Relaxed crystal structures

NiGe (Pnma), no spin, relaxed in r2SCAN+rVV10:
{"group": "Pnma", "cell": {"a": 5.306, "b": 3.431, "c": 5.777}, "sites": [["Ni", "4c", 0.0055, 0.25, 0.1914], ["Ge", "4c", 0.1898, 0.25, 0.586]]}

Li3Sb (Fm-3m), no spin, relaxed in r2SCAN+rVV10:
{"group": "Fm-3m", "cell": {"a": 6.523}, "sites": [["Sb", "4a", 0, 0, 0], ["Li", "4b", 0.5, 0.5, 0.5], ["Li", "8c", 0.25, 0.25, 0.25]]}

GaCl2 (Pnna), no spin, relaxed in r2SCAN+rVV10:
{"group": "Pnna", "cell": {"a": 7.139, "b": 9.377, "c": 9.414}, "sites": [["Ga", "4d", 0.6697, 0.25, 0.25], ["Ga", "4c", 0.25, 0, 0.1818], ["Cl", "8e", 0.3357, 0.1814, 0.0511], ["Cl", "8e", 0.0065, 0.046, 0.3155]]}
